Relaxed point defects in Zn2In2O5 (R3m)

Each is one defect in a periodic cell, named by the atoms that it adds and removes. Nearby atoms may have rearranged, and its site needn't be the most stable one. Unless it was free, the lattice is the bulk crystal's, which may come from another functional.

N in place of one O atom (In18NO44Zn18, charge +1), loosely relaxed in r2SCAN:
81
Lattice="-10.2988 0 0 -5.1494 8.919 0 -1.7165 -0.991 -11.3694" pbc="T T T"
Zn -6.823 2.008 -11.365
Zn -5.315 -0.835 -11.29
Zn -8.532 4.73 -11.292
Zn -12.062 4.929 -11.278
O -11.926 1.122 -10.88
O -15.291 6.948 -10.879
O -8.533 1.017 -10.775
O -5.132 1.081 -10.777
O -13.795 3.93 -10.787
O -10.29 3.885 -10.848
O -6.779 3.935 -10.776
O -12.078 6.983 -10.849
O -7.848 7.369 -10.48
N -7.291 7.683 -9.154
O -8.651 5.024 -9.011
O -10.271 7.83 -9.014
O -12.018 4.95 -8.922
In -12.081 0.807 -8.743
In -10.319 3.893 -8.676
In -15.639 6.973 -8.746
In -12.085 6.951 -8.677
In -5.142 0.926 -8.624
In -8.6 0.977 -8.628
In -13.752 3.952 -8.619
In -6.914 4.001 -8.625
O -10.391 1.895 -8.406
O -6.858 1.985 -8.445
O -3.417 1.955 -8.448
O -5.162 4.984 -8.427
O -13.849 7.886 -8.396
In -8.775 6.823 -8.06
O -12.078 0.837 -6.496
O -5.157 0.886 -6.461
O -10.31 4.013 -6.514
O -6.964 4.013 -6.462
O -11.974 6.905 -6.515
O -15.619 6.976 -6.499
O -8.598 0.987 -6.425
O -13.703 3.979 -6.432
O -8.681 6.881 -6.058
Zn -10.373 1.923 -6.041
Zn -3.426 1.94 -5.981
Zn -6.88 1.979 -6.024
Zn -5.183 4.999 -5.997
Zn -13.821 7.903 -6.041
Zn -12.014 4.959 -5.901
Zn -8.639 4.815 -5.76
Zn -6.895 7.92 -5.763
Zn -10.449 7.953 -5.76
O -10.324 2.027 -4.072
O -6.806 2.015 -4.061
O -13.704 7.883 -4.073
O -3.425 1.963 -3.998
O -11.982 4.972 -3.957
O -5.159 4.972 -4.008
O -8.564 4.965 -3.852
O -10.28 7.937 -3.852
O -6.884 7.917 -3.849
In -8.546 1.009 -3.18
In -5.135 1.017 -2.969
In -1.698 1.011 -2.965
In -6.833 3.96 -2.974
In -3.42 3.968 -3.024
In -5.121 6.938 -2.971
In -10.288 3.952 -2.928
In -12.016 6.947 -2.93
In -8.575 6.937 -2.821
O -10.206 0.048 -2.076
O -6.885 0.057 -2.003
O -8.537 2.918 -2.003
O -12.012 2.969 -1.953
O -13.73 5.942 -1.958
O -5.125 2.984 -1.941
O -10.312 5.932 -1.864
O -3.376 0.02 -1.826
O -6.813 5.974 -1.83
Zn -9.91 0.226 -0.227
Zn -6.821 0.059 -0.075
Zn -8.51 2.983 -0.076
Zn -11.991 2.996 -0.011
Zn -13.702 5.957 -0.018

N in place of one O atom (In18NO44Zn18, charge +3), loosely relaxed in r2SCAN:
81
Lattice="-10.2988 0 0 -5.1494 8.919 0 -1.7165 -0.991 -11.3694" pbc="T T T"
Zn -7.103 2.077 -11.366
Zn -8.638 4.66 -11.366
Zn -13.865 7.892 -11.362
N -3.743 -0.687 -11.149
O -4.247 0.452 -11.046
O -6.839 3.987 -10.863
O -8.644 0.959 -10.814
O -11.815 1.128 -10.751
O -10.386 3.906 -10.803
O -13.796 4.005 -10.778
O -12.226 6.77 -10.759
O -15.531 6.92 -10.818
O -6.694 1.892 -9.166
O -8.594 5.141 -9.165
O -7.105 7.894 -8.997
O -3.549 1.898 -8.931
O -10.31 7.917 -8.849
In -8.518 1.002 -8.661
In -6.918 3.938 -8.712
In -10.265 3.985 -8.654
In -15.591 6.968 -8.655
In -12.032 0.995 -8.622
In -13.794 3.913 -8.611
In -12.077 6.901 -8.594
O -13.812 7.916 -8.617
O -12.043 4.894 -8.414
O -5.207 4.964 -8.397
O -10.269 1.978 -8.298
In -5.165 0.936 -8.238
In -8.666 6.917 -8.182
O -6.981 3.888 -6.571
O -12.118 0.955 -6.481
O -8.456 0.987 -6.501
O -10.219 4.046 -6.486
O -15.549 7.008 -6.478
O -13.777 3.881 -6.432
O -12.024 6.959 -6.444
O -5.159 0.97 -6.208
O -8.616 6.932 -6.165
Zn -10.243 1.998 -6.043
Zn -12.024 4.919 -5.979
Zn -5.178 4.97 -5.988
Zn -13.773 7.937 -5.965
Zn -6.908 2.008 -5.826
Zn -3.391 2.006 -5.779
Zn -8.568 4.872 -5.822
Zn -10.428 7.888 -5.753
Zn -6.84 8.005 -5.799
O -10.285 1.979 -4.078
O -12.013 4.944 -4.021
O -5.172 4.952 -4.009
O -13.734 7.93 -4.012
O -6.82 2.003 -3.919
O -3.409 1.966 -3.86
O -8.525 4.956 -3.921
O -10.319 7.922 -3.868
O -6.853 7.942 -3.889
In -8.57 0.99 -3.011
In -10.286 3.953 -3.037
In -6.827 3.973 -2.951
In -3.406 3.971 -2.966
In -12.031 6.922 -2.972
In -8.579 6.914 -2.98
In -5.13 6.948 -2.963
In -5.157 0.985 -2.908
In -1.667 1.008 -2.937
O -8.56 2.972 -1.997
O -13.731 5.937 -1.974
O -10.299 5.908 -1.956
O -3.462 -0.056 -1.93
O -10.255 0.035 -1.941
O -6.885 -0.007 -1.919
O -11.947 2.991 -1.926
O -5.095 2.967 -1.867
O -6.851 5.988 -1.86
Zn -8.515 2.98 -0.084
Zn -13.745 5.988 -0.05
Zn -8.915 8.35 -0.132
Zn -10.185 0.205 -0.006
Zn -11.663 3.163 -0.018
Zn -10.394 5.83 -0.046

N in place of one O atom (In18NO44Zn18, atomic moments summing to 0.9 μB), loosely relaxed in r2SCAN:
81
Lattice="-10.2988 0 0 -5.1494 8.919 0 -1.7165 -0.991 -11.3694" pbc="T T T"
Zn -5.104 -0.981 -11.353
Zn -5.175 4.971 -11.363
Zn -8.614 -0.981 -11.285
Zn -6.856 2 -11.298
Zn -8.546 4.986 -11.289
O -12.021 1.001 -11.066
O -5.086 1.029 -10.812
O -8.647 1.053 -10.786
O -13.738 3.939 -10.794
O -10.348 3.93 -10.779
O -6.832 3.981 -10.8
O -12.002 6.903 -10.841
O -15.55 6.952 -10.8
O -8.511 6.992 -10.794
In -12.015 0.913 -9.029
O -13.758 7.919 -8.876
O -6.858 1.958 -8.783
O -8.596 4.974 -8.85
O -10.28 7.92 -8.836
In -12.016 6.945 -8.656
In -8.624 0.998 -8.615
In -5.099 0.992 -8.626
In -13.733 3.929 -8.643
In -10.301 3.935 -8.617
In -6.871 3.964 -8.615
In -15.525 6.988 -8.597
In -8.526 6.974 -8.57
O -5.14 4.978 -8.538
O -12.021 4.951 -8.438
O -10.414 1.93 -8.313
O -3.32 1.933 -8.343
N -6.875 8.072 -8.046
O -8.532 0.965 -6.465
O -5.188 0.96 -6.465
O -6.892 3.935 -6.459
O -12.015 6.991 -6.488
O -13.749 3.958 -6.434
O -10.255 3.984 -6.44
O -15.351 6.902 -6.372
O -8.697 6.858 -6.388
Zn -10.275 1.993 -5.988
Zn -3.472 1.988 -5.973
Zn -5.134 4.942 -5.954
Zn -12.019 4.968 -5.988
Zn -6.86 7.941 -6.032
O -12.023 1.019 -5.925
Zn -6.856 1.96 -5.894
Zn -8.582 4.936 -5.872
Zn -13.701 7.926 -5.9
Zn -10.329 7.92 -5.863
O -6.879 7.83 -4.079
O -10.216 2.019 -4.02
O -6.837 1.976 -3.952
O -3.521 2.004 -3.988
O -5.16 4.939 -3.978
O -12.013 4.991 -4.022
O -13.689 7.928 -3.958
O -8.547 4.963 -3.936
O -10.305 7.942 -3.921
In -1.719 0.988 -3.242
In -8.558 0.992 -2.983
In -10.293 3.975 -3.024
In -3.433 3.971 -3.01
In -5.142 6.916 -3.022
In -5.143 0.991 -2.897
In -6.84 3.968 -2.936
In -12.006 6.938 -2.941
In -8.57 6.935 -2.944
O -10.336 -0.007 -2.09
O -12.011 2.97 -2.061
O -3.37 0.002 -1.957
O -8.565 2.978 -1.989
O -6.877 0.008 -1.872
O -5.141 2.978 -1.884
O -13.721 5.939 -1.941
O -10.299 5.919 -1.942
O -6.848 5.964 -1.885
Zn -5.18 8.861 -0.18
Zn -8.538 3.033 -0.084
Zn -1.779 3.004 -0.149
Zn -10.3 5.944 -0.005

N in place of one O atom (In18NO44Zn18, charge +2, atomic moments summing to 0.8 μB), loosely relaxed in r2SCAN:
81
Lattice="-10.2988 0 0 -5.1494 8.919 0 -1.7165 -0.991 -11.3694" pbc="T T T"
Zn -8.697 -0.968 -11.357
Zn -5.207 4.899 -11.353
Zn -8.571 4.92 -11.273
Zn -12.086 4.494 -11.192
O -8.537 6.972 -10.854
O -12.006 0.954 -10.79
O -8.571 1.018 -10.813
O -5.158 1.019 -10.805
O -13.845 3.809 -10.771
O -10.323 3.789 -10.813
O -6.841 3.906 -10.758
O -15.512 6.887 -10.838
O -13.557 7.787 -9.119
O -10.499 7.805 -9.07
O -8.638 4.952 -8.962
O -12.043 5.051 -9.048
In -8.552 0.893 -8.674
In -12.014 0.955 -8.653
In -15.401 6.94 -8.688
In -8.659 6.953 -8.681
In -5.172 0.9 -8.649
In -13.728 3.941 -8.59
In -10.346 3.95 -8.603
In -6.913 3.962 -8.586
O -10.266 1.945 -8.364
O -3.457 1.94 -8.41
O -6.864 1.961 -8.366
O -5.16 4.941 -8.445
O -6.878 7.866 -8.42
In -12.031 6.872 -8.15
O -8.555 0.843 -6.496
O -5.153 0.871 -6.457
O -10.338 4.044 -6.452
O -8.703 6.917 -6.513
O -15.373 6.962 -6.505
O -12.034 0.952 -6.436
O -13.656 4.022 -6.425
O -6.972 4.031 -6.409
Zn -10.292 1.898 -6.08
O -12.02 6.904 -6.14
Zn -6.876 1.947 -5.987
Zn -3.435 1.947 -5.987
Zn -5.168 4.975 -5.972
Zn -6.876 7.9 -6.02
Zn -8.633 5.018 -5.833
Zn -13.812 7.926 -5.788
Zn -10.246 7.942 -5.75
Zn -12.014 4.884 -5.713
O -10.26 1.937 -4.115
O -6.855 2.025 -4.024
O -3.426 2.07 -4.033
O -5.137 4.985 -4.002
O -6.867 7.884 -4.034
O -13.723 7.922 -3.888
O -11.874 5.047 -3.778
O -8.678 5.062 -3.847
O -10.293 7.934 -3.827
In -1.69 1.002 -3.106
In -10.265 3.801 -3.091
In -8.565 1.006 -3.01
In -5.13 1.065 -2.968
In -6.851 4 -2.988
In -3.422 3.986 -2.951
In -5.159 6.941 -2.949
In -12.043 7.036 -2.834
In -8.502 7.048 -2.822
O -10.305 0.038 -1.999
O -3.328 0.185 -1.993
O -11.95 2.963 -1.983
O -8.59 2.971 -1.988
O -6.901 0.127 -1.918
O -5.144 3.01 -1.948
O -13.73 5.937 -1.915
O -6.823 5.937 -1.878
N -10.181 6.856 -1.253
O -10.216 7.815 -0.257
Zn -3.282 0.082 -0.051
Zn -8.563 2.882 -0.051
Zn -1.74 2.869 -0.052
Zn -5.16 8.9 -0.067
Zn -5.138 2.989 -0.01

One interstitial Ru atom (In18O45RuZn18, charge +2), loosely relaxed in r2SCAN:
82
Lattice="-10.2988 0 0 -5.1494 8.919 0 -1.7165 -0.991 -11.3694" pbc="T T T"
Zn -5.156 4.925 -11.368
Zn -6.939 7.889 -11.36
Zn -8.563 -0.98 -11.33
Zn -10.285 1.995 -11.327
Zn -5.032 -0.703 -11.192
Zn -12.297 4.804 -11.161
Zn -8.276 4.907 -11.206
O -8.703 6.867 -11.191
O -10.265 4.105 -10.993
O -11.891 6.901 -10.984
O -12.108 1 -10.864
O -15.486 6.864 -10.861
O -8.518 1.029 -10.837
O -5.178 1.155 -10.696
O -6.74 3.861 -10.696
O -13.918 3.862 -10.645
O -10.32 2.039 -9.018
O -13.697 7.894 -8.993
O -12.054 4.939 -8.923
O -8.538 5.105 -8.882
O -10.15 7.898 -8.887
O -6.993 7.861 -8.942
In -10.26 4.031 -8.754
In -12.027 0.976 -8.72
In -8.626 0.976 -8.661
In -15.471 6.945 -8.719
In -11.944 6.946 -8.744
In -5.171 0.992 -8.56
In -6.879 3.954 -8.562
In -13.759 3.954 -8.479
O -6.911 1.963 -8.291
O -3.431 1.956 -8.271
O -5.175 4.981 -8.266
In -8.559 6.954 -8.074
O -10.326 3.964 -6.584
O -12.031 6.93 -6.578
O -8.699 0.943 -6.496
O -11.93 0.971 -6.538
O -15.429 7.04 -6.538
O -5.179 0.92 -6.399
O -6.954 3.993 -6.399
O -13.686 4 -6.33
Zn -3.415 1.942 -5.959
Zn -6.929 1.963 -5.966
Zn -5.181 5.01 -5.959
O -8.619 6.923 -6.025
Zn -10.32 1.996 -5.892
Zn -12.002 4.973 -5.881
Zn -13.74 7.935 -5.895
Zn -8.661 4.743 -5.837
Zn -10.523 7.985 -5.839
Zn -6.627 8.076 -5.846
O -3.435 1.926 -3.995
O -10.33 2.019 -3.961
O -6.899 1.976 -4.004
O -5.21 5 -3.994
O -13.723 7.904 -3.964
O -6.801 7.976 -3.954
O -8.643 4.868 -3.927
O -11.975 4.99 -3.944
O -10.406 7.935 -3.929
In -8.587 6.941 -3.532
In -3.456 3.961 -3.056
In -8.592 0.994 -2.956
In -5.183 0.998 -2.928
In -1.722 1.007 -2.891
In -6.885 3.944 -2.929
In -5.143 6.94 -2.895
In -10.326 3.947 -2.844
In -12.049 6.937 -2.848
O -10.284 0.015 -1.952
O -5.14 2.987 -1.978
O -6.886 0.013 -1.906
O -12.083 2.988 -1.931
O -8.588 2.956 -1.902
O -13.76 5.894 -1.93
O -6.872 5.926 -1.851
O -3.461 0.024 -1.847
O -10.383 5.904 -1.759
Ru -8.59 6.94 -0.945
Zn -5.156 2.971 -0.047
Zn -1.752 2.991 0.001

One interstitial Ru atom (In18O45RuZn18, charge +4, atomic moments summing to 1.9 μB), loosely relaxed in r2SCAN:
82
Lattice="-10.2988 0 0 -5.1494 8.919 0 -1.7165 -0.991 -11.3694" pbc="T T T"
Zn -3.45 1.996 -11.358
Zn -5.145 4.923 -11.362
Zn -6.876 7.897 -11.357
Zn -8.574 -0.972 -11.341
Zn -10.272 1.903 -11.344
O -8.786 6.816 -11.256
Zn -5.06 -0.67 -11.156
Zn -8.256 4.856 -11.196
Zn -12.322 4.797 -11.131
O -10.243 4.242 -11.038
O -11.782 6.87 -11.03
O -12.089 0.975 -10.876
O -8.501 1.014 -10.865
O -15.472 6.864 -10.869
O -5.158 1.158 -10.699
O -6.726 3.865 -10.701
O -13.905 3.86 -10.649
O -10.29 2.079 -9.11
O -13.639 7.878 -9.065
O -12.041 4.941 -8.955
O -6.966 7.861 -8.955
O -8.523 5.131 -8.878
O -10.112 7.895 -8.878
In -11.99 0.99 -8.728
In -8.613 0.97 -8.689
In -10.241 4.052 -8.71
In -15.43 6.944 -8.723
In -11.901 6.939 -8.689
In -5.146 0.996 -8.537
In -6.867 3.961 -8.545
In -13.735 3.956 -8.438
O -6.896 1.962 -8.328
O -3.402 1.958 -8.288
O -5.156 4.978 -8.271
In -8.509 6.975 -8.017
O -10.329 3.958 -6.561
O -8.681 0.935 -6.529
O -11.898 1.014 -6.548
O -12.023 6.912 -6.546
O -15.37 7.024 -6.546
O -5.157 0.934 -6.378
O -6.932 3.986 -6.383
O -13.672 3.991 -6.283
Zn -6.917 1.96 -5.973
O -8.702 6.866 -5.995
Zn -3.393 1.942 -5.916
Zn -10.271 2.01 -5.898
Zn -5.17 5.005 -5.936
Zn -13.692 7.94 -5.901
Zn -8.651 4.73 -5.843
Zn -11.991 4.968 -5.829
Zn -10.52 7.993 -5.839
Zn -6.434 8.177 -5.846
O -10.296 2 -3.963
O -6.891 1.965 -4.003
O -13.713 7.916 -3.967
O -6.757 7.99 -3.984
O -3.409 1.89 -3.934
O -8.625 4.871 -3.918
O -11.92 5.004 -3.881
O -5.21 5.011 -3.95
O -10.383 7.93 -3.917
In -8.541 6.954 -3.679
In -8.578 0.986 -2.964
In -5.185 0.996 -2.953
In -6.874 3.928 -2.957
In -3.434 3.957 -3.015
In -1.681 1.007 -2.9
In -10.291 3.926 -2.862
In -5.116 6.945 -2.909
In -12.041 6.955 -2.869
O -5.131 2.979 -1.976
O -3.448 -0.148 -1.862
O -10.286 -0.006 -1.938
O -6.864 0.001 -1.909
O -12.043 2.98 -1.923
O -8.572 2.964 -1.903
O -13.735 5.904 -1.928
O -6.987 5.996 -1.87
O -10.192 6.01 -1.725
Ru -8.585 6.944 -0.906
Zn -5.139 2.974 -0.04

One interstitial Ru atom (In18O45RuZn18), loosely relaxed in r2SCAN:
82
Lattice="-10.2988 0 0 -5.1494 8.919 0 -1.7165 -0.991 -11.3694" pbc="T T T"
Zn -13.68 1.952 -11.319
Zn -6.913 1.951 -11.29
Zn -15.443 5.016 -11.317
O -5.13 0.911 -10.905
O -13.655 3.994 -10.916
O -6.926 4.006 -10.916
O -12.005 6.93 -10.929
O -11.937 0.943 -10.785
O -8.671 0.93 -10.771
O -10.298 3.964 -10.786
O -8.592 6.926 -10.786
O -15.443 7.034 -10.789
O -6.894 1.958 -8.993
O -3.403 1.971 -8.967
O -5.141 4.993 -9.001
In -13.736 3.962 -8.757
In -6.836 3.952 -8.762
In -12.011 6.935 -8.842
In -5.143 1.006 -8.749
In -11.996 0.976 -8.604
In -8.603 0.975 -8.585
In -10.32 4.01 -8.639
In -8.635 6.921 -8.634
In -15.445 6.962 -8.599
O -10.302 2.033 -8.283
O -8.547 4.926 -8.337
O -12.056 4.993 -8.321
O -13.675 7.894 -8.256
O -6.914 7.899 -8.286
O -10.349 7.952 -8.319
O -5.147 1.193 -6.566
O -6.68 3.866 -6.577
O -3.599 3.87 -6.572
O -12.077 1.031 -6.407
O -8.523 1.03 -6.399
O -15.448 6.861 -6.409
O -10.309 4.072 -6.329
O -11.934 6.886 -6.261
O -8.682 6.888 -6.33
Zn -8.306 4.777 -6.117
Zn -12.331 4.859 -6.095
Zn -10.383 8.248 -6.12
Zn -10.313 2.026 -5.967
Zn -13.703 7.9 -5.96
Zn -6.892 7.923 -5.972
Zn -6.861 1.992 -5.902
Zn -3.439 1.995 -5.897
Zn -5.142 4.945 -5.881
Ru -10.297 5.945 -5.171
O -8.593 4.944 -4.109
O -11.975 4.98 -4.063
O -10.315 7.901 -4.094
O -10.295 1.987 -3.995
O -6.842 2.005 -3.963
O -3.447 2.025 -3.95
O -13.743 7.933 -3.985
O -6.846 7.935 -4.013
O -5.127 4.928 -3.937
In -8.588 0.993 -3.019
In -5.145 1.013 -2.954
In -1.709 0.997 -3.019
In -10.295 3.929 -2.956
In -5.144 6.943 -2.998
In -12.047 6.954 -2.962
In -8.549 6.953 -3.028
In -6.847 3.954 -2.936
In -3.439 3.959 -2.868
O -10.31 -0.002 -1.959
O -6.85 0.001 -1.991
O -3.44 -0.02 -2.023
O -8.573 2.992 -1.956
O -10.26 5.948 -2.027
O -6.9 5.944 -1.996
O -11.998 2.977 -1.934
O -5.166 2.954 -1.879
O -13.712 5.954 -1.928
Zn -6.909 0.027 -0.054
Zn -3.391 -0.005 -0.091
Zn -10.267 5.913 -0.101
Zn -6.886 5.951 -0.053
Zn -10.284 0.009 -0.018
Zn -8.581 2.945 -0.001

One interstitial Ru atom (In18O45RuZn18, charge +1, atomic moments summing to 0.7 μB), loosely relaxed in r2SCAN:
82
Lattice="-10.2988 0 0 -5.1494 8.919 0 -1.7165 -0.991 -11.3694" pbc="T T T"
Zn -10.289 2 -11.292
Zn -13.697 7.903 -11.292
Zn -6.911 7.899 -11.295
O -10.289 4.11 -10.966
O -8.727 6.841 -10.994
O -11.883 6.858 -10.972
O -12.085 1.03 -10.846
O -8.505 1.018 -10.844
O -5.161 1.094 -10.805
O -13.839 3.901 -10.8
O -6.787 3.904 -10.808
O -15.442 6.858 -10.84
Ru -10.299 5.944 -10.061
O -10.297 2.051 -8.999
O -13.656 7.881 -8.972
O -6.946 7.886 -9.005
O -11.978 4.969 -8.908
O -8.634 4.989 -8.879
O -10.294 7.884 -8.911
In -12.011 0.984 -8.689
In -8.589 0.979 -8.688
In -5.16 0.986 -8.656
In -13.74 3.969 -8.66
In -6.882 3.973 -8.662
In -15.452 6.96 -8.685
O -6.876 1.988 -8.329
O -3.437 1.978 -8.324
In -10.304 3.919 -8.266
O -5.163 4.97 -8.324
In -12.033 6.945 -8.26
In -8.557 6.962 -8.248
O -5.168 0.897 -6.462
O -11.924 0.954 -6.522
O -8.663 0.951 -6.521
O -13.652 4.026 -6.48
O -6.964 4.014 -6.462
O -15.449 7.061 -6.519
O -10.3 3.946 -6.226
O -12.028 6.948 -6.222
O -8.573 6.951 -6.213
Zn -6.903 1.982 -5.997
Zn -3.426 1.985 -6.028
Zn -5.16 4.998 -6.028
Zn -10.289 1.882 -5.82
Zn -12.071 4.925 -5.768
Zn -8.542 4.931 -5.757
Zn -13.812 7.998 -5.822
Zn -10.303 7.994 -5.755
Zn -6.789 7.998 -5.827
O -3.422 1.984 -4.073
O -5.144 4.97 -4.074
O -6.898 1.966 -4.021
O -10.271 1.959 -3.908
O -12.005 4.962 -3.887
O -8.598 4.956 -3.865
O -10.302 7.918 -3.864
O -6.854 7.942 -3.921
O -13.737 7.965 -3.909
In -5.158 1.014 -3.016
In -1.713 0.998 -2.957
In -6.851 3.943 -3.023
In -3.453 3.953 -3.047
In -5.14 6.938 -2.963
In -10.292 3.941 -2.912
In -8.575 6.943 -2.868
In -12.029 6.952 -2.912
In -8.571 0.995 -2.839
O -3.437 0.065 -1.998
O -12.049 2.962 -1.975
O -5.141 2.978 -2.009
O -13.755 5.918 -1.975
O -10.326 5.924 -1.956
O -6.812 5.906 -2.011
O -10.312 -0.014 -1.874
O -6.846 0.013 -1.881
O -8.556 2.976 -1.879
Zn -3.449 0.228 -0.097
Zn -5.15 2.972 -0.074
Zn -1.73 2.964 -0.056
Zn -10.507 5.817 -0.074
Zn -6.675 5.817 -0.117
Zn -3.448 5.942 -0.056

One interstitial Ru atom (In18O45RuZn18, charge +3, atomic moments summing to 1 μB), loosely relaxed in r2SCAN:
82
Lattice="-10.2988 0 0 -5.1494 8.919 0 -1.7165 -0.991 -11.3694" pbc="T T T"
Zn -3.459 1.996 -11.366
Zn -5.14 4.918 -11.365
Zn -8.55 -0.972 -11.321
Zn -10.269 1.965 -11.323
Zn -6.916 7.887 -11.342
Zn -5.034 -0.706 -11.157
Zn -8.235 4.87 -11.216
O -8.737 6.814 -11.236
Zn -12.328 4.824 -11.143
O -10.223 4.215 -11.032
O -11.826 6.891 -10.995
O -12.099 0.993 -10.868
O -15.476 6.854 -10.863
O -8.492 1.033 -10.847
O -5.157 1.142 -10.693
O -6.714 3.85 -10.693
O -13.912 3.85 -10.637
O -10.292 2.081 -9.095
O -12.042 4.94 -8.968
O -13.657 7.894 -9.046
O -6.966 7.868 -8.959
O -8.503 5.129 -8.885
O -10.107 7.885 -8.87
In -11.992 0.993 -8.729
In -8.61 0.983 -8.675
In -10.232 4.068 -8.747
In -15.437 6.944 -8.724
In -11.909 6.944 -8.719
In -5.149 0.984 -8.544
In -13.735 3.952 -8.452
In -6.858 3.954 -8.547
O -6.889 1.959 -8.282
O -3.408 1.951 -8.26
O -5.153 4.981 -8.245
In -8.503 6.968 -8.017
O -11.88 1.008 -6.561
O -10.323 3.962 -6.59
O -12.031 6.913 -6.57
O -15.375 7.043 -6.555
O -8.689 0.935 -6.521
O -5.163 0.909 -6.386
O -6.947 3.992 -6.391
O -13.661 3.995 -6.308
Zn -3.396 1.937 -5.957
Zn -6.913 1.961 -5.965
Zn -5.169 5.007 -5.959
O -8.707 6.861 -6.003
Zn -10.269 2.023 -5.891
Zn -13.694 7.94 -5.893
Zn -8.659 4.738 -5.84
Zn -11.987 4.969 -5.843
Zn -10.52 7.972 -5.838
Zn -6.439 8.179 -5.84
O -3.412 1.899 -3.98
O -10.302 2.01 -3.958
O -6.89 1.969 -3.995
O -5.193 5 -3.987
O -13.713 7.912 -3.959
O -6.764 7.984 -3.985
O -8.625 4.866 -3.919
O -11.935 4.998 -3.907
O -10.387 7.925 -3.919
In -8.545 6.945 -3.62
In -3.436 3.955 -3.056
In -8.578 0.993 -2.944
In -5.174 0.993 -2.945
In -1.699 1.007 -2.897
In -6.865 3.938 -2.94
In -5.122 6.933 -2.894
In -10.3 3.946 -2.84
In -12.036 6.944 -2.848
O -5.118 2.977 -1.983
O -3.452 -0.076 -1.864
O -10.283 0.007 -1.938
O -6.869 0.008 -1.898
O -12.059 2.981 -1.929
O -8.575 2.964 -1.891
O -13.738 5.892 -1.928
O -6.894 5.947 -1.875
O -10.293 5.964 -1.738
Ru -8.582 6.942 -0.928
Zn -5.129 2.965 -0.049

Ga in place of one Zn atom (GaIn18O45Zn17, charge +1), loosely relaxed in r2SCAN:
81
Lattice="-10.2988 0 0 -5.1494 8.919 0 -1.7165 -0.991 -11.3694" pbc="T T T"
Zn -6.852 1.99 -11.278
Zn -12.008 4.959 -11.292
O -8.665 0.943 -10.785
O -5.051 0.935 -10.787
O -12.004 0.985 -10.834
O -13.833 3.905 -10.804
O -10.187 3.919 -10.795
O -6.865 4.074 -10.786
O -15.447 6.947 -10.834
O -8.567 6.942 -10.837
O -11.999 7.053 -10.797
O -6.859 1.98 -9.026
O -12.017 4.95 -9.045
In -12.014 0.983 -8.715
In -15.454 6.934 -8.715
In -8.578 6.934 -8.718
In -8.576 0.99 -8.632
In -5.148 0.982 -8.629
In -13.73 3.962 -8.642
In -10.306 3.965 -8.631
In -6.872 3.96 -8.628
In -12.016 6.925 -8.634
O -10.316 1.972 -8.359
O -3.412 1.972 -8.377
O -8.589 4.974 -8.365
O -5.148 4.97 -8.378
O -13.749 7.911 -8.365
O -10.283 7.906 -8.374
O -6.866 7.925 -8.429
O -8.516 1.027 -6.46
O -5.203 1.02 -6.458
O -6.868 3.898 -6.457
O -13.671 3.999 -6.462
O -10.358 4.002 -6.455
O -12.013 6.87 -6.458
O -12.023 0.861 -6.389
O -15.564 6.992 -6.389
O -8.471 7.002 -6.394
Zn -10.287 1.99 -5.979
Zn -3.448 1.992 -5.975
Zn -8.581 4.95 -5.97
Zn -5.15 4.935 -5.974
Zn -13.721 7.935 -5.978
Zn -10.303 7.933 -5.971
Ga -6.868 7.926 -5.956
Zn -6.856 1.985 -5.863
Zn -12.016 4.96 -5.852
O -6.87 7.923 -4.069
O -10.293 1.983 -4.016
O -3.456 1.993 -4.003
O -5.15 4.924 -4.002
O -8.593 4.954 -3.998
O -13.726 7.927 -4.016
O -10.301 7.914 -3.999
O -6.844 1.991 -3.928
O -12.006 4.958 -3.919
In -8.587 0.983 -3.01
In -5.139 0.987 -2.967
In -1.717 1.001 -3.041
In -10.288 3.968 -2.968
In -6.86 3.967 -2.968
In -3.447 3.951 -2.96
In -12.001 6.937 -2.966
In -8.61 6.916 -2.994
In -5.137 6.925 -3.04
O -10.315 -0.017 -2.001
O -6.869 -0.016 -1.966
O -3.404 -0.018 -1.995
O -12.005 2.947 -1.977
O -8.591 2.966 -1.967
O -13.742 5.956 -1.977
O -6.86 5.97 -1.996
O -5.134 2.973 -1.868
O -10.285 5.944 -1.875
Zn -10.293 0.004 -0.071
Zn -3.421 0.023 -0.055
Zn -6.84 5.945 -0.056
Zn -6.846 0.024 -0.04
Zn -8.552 2.98 -0.04
Zn -1.733 2.964 -0.05
Zn -3.45 5.938 -0.05
